Relaxed structures: P63/mmc Sr(0001) on P63/mmc Zr(0001)

4 cells of Sr(0001) on 7 of Zr(0001), with [1-210] along [5-4-10]; the film is strained by +0.1% and +0.1% in the plane and +0.0% along its normal. The learned potential PET-MAD placed the film on the substrate, for up to three pairs of terminations. DFT then relaxed up to 6 Å on each side of the interface, with the rest of the substrate held and the rest of the film rigid, and the same atoms of each slab alone.

The interface (Sr16Zr35), relaxed in r2SCAN+rVV10:
51
Lattice="-1.6182 8.4082 0 -6.4726 -5.6055 0 0 0 38.4" pbc="T T F"
Zr -6.484 -1.869 7.308
Zr -3.248 -1.869 7.308
Zr -4.866 0.934 7.308
Zr -1.63 0.934 7.308
Zr -6.484 3.737 7.308
Zr -3.248 3.737 7.308
Zr -1.63 6.539 7.308
Zr -6.472 -3.739 9.735
Zr -4.854 -0.936 9.735
Zr -1.617 -0.936 9.735
Zr -6.472 1.866 9.735
Zr -3.236 1.866 9.735
Zr -4.854 4.669 9.735
Zr -1.617 4.669 9.735
Zr -6.473 -1.868 12.343
Zr -3.236 -1.868 12.343
Zr -4.854 0.934 12.343
Zr -1.618 0.934 12.343
Zr -6.473 3.737 12.343
Zr -3.236 3.737 12.343
Zr -1.618 6.54 12.343
Zr -4.845 -0.936 14.944
Zr -3.216 1.849 14.922
Zr -4.872 4.679 14.922
Zr -1.594 4.692 14.926
Zr -6.459 -3.732 14.978
Zr -1.623 -0.935 14.974
Zr -6.463 1.866 14.974
Zr -3.233 3.724 17.3
Zr -6.477 -1.815 17.446
Zr -4.777 0.895 17.435
Zr -1.597 0.961 17.437
Zr -6.43 3.691 17.441
Zr -1.653 6.519 17.44
Zr -3.286 -1.929 17.453
Sr -3.206 3.74 20.538
Sr -5.634 -3.263 20.554
Sr -2.401 -0.461 20.553
Sr -6.447 0.944 20.553
Sr -4.832 -0.937 24.156
Sr -1.597 1.867 24.161
Sr -5.636 3.267 24.161
Sr -2.406 6.068 24.162
Sr -5.636 -3.266 27.678
Sr -2.399 -0.463 27.678
Sr -6.445 0.938 27.678
Sr -3.209 3.741 27.678
Sr -4.827 -0.929 31.127
Sr -1.59 1.874 31.127
Sr -5.636 3.275 31.127
Sr -2.399 6.078 31.127

The strained slab of P63/mmc Sr(0001) alone (Sr16), relaxed in r2SCAN+rVV10:
16
Lattice="-1.6182 8.4082 0 -6.4726 -5.6055 0 0 0 24" pbc="T T F"
Sr -5.634 -3.27 6.796
Sr -2.398 -0.468 6.796
Sr -6.443 0.934 6.796
Sr -3.207 3.737 6.796
Sr -4.827 -0.935 10.242
Sr -1.59 1.867 10.242
Sr -5.636 3.269 10.242
Sr -2.399 6.072 10.242
Sr -5.638 -3.272 13.755
Sr -2.402 -0.469 13.755
Sr -6.447 0.932 13.755
Sr -3.211 3.735 13.755
Sr -4.829 -0.935 17.203
Sr -1.593 1.868 17.203
Sr -5.638 3.269 17.203
Sr -2.402 6.072 17.203
